Relaxed crystal structures

Li2CdF4 (Cmmm), relaxed in r2SCAN:
{"group": "Cmmm", "cell": {"a": 5.9, "b": 8.703, "c": 3.288}, "sites": [["Li", "4i", 0, 0.1523, 0], ["Cd", "2c", 0.5, 0, 0.5], ["F", "4g", 0.2352, 0, 0], ["F", "4j", 0, 0.2498, 0.5]]}

CdHfF6 (Fm-3m), relaxed in HSE06:
{"group": "Fm-3m", "cell": {"a": 8.469}, "sites": [["Cd", "4b", 0.5, 0.5, 0.5], ["Hf", "4a", 0, 0, 0], ["F", "24e", 0.2364, 0, 0]]}

LiHfF5 (I-4), relaxed in r2SCAN:
{"group": "I-4", "cell": {"a": 6.894, "c": 4.112}, "sites": [["Hf", "2a", 0, 0, 0], ["Li", "2c", 0, 0.5, 0.25], ["F", "2b", 0, 0, 0.5], ["F", "8g", 0.0695, 0.2766, 0.0266]]}
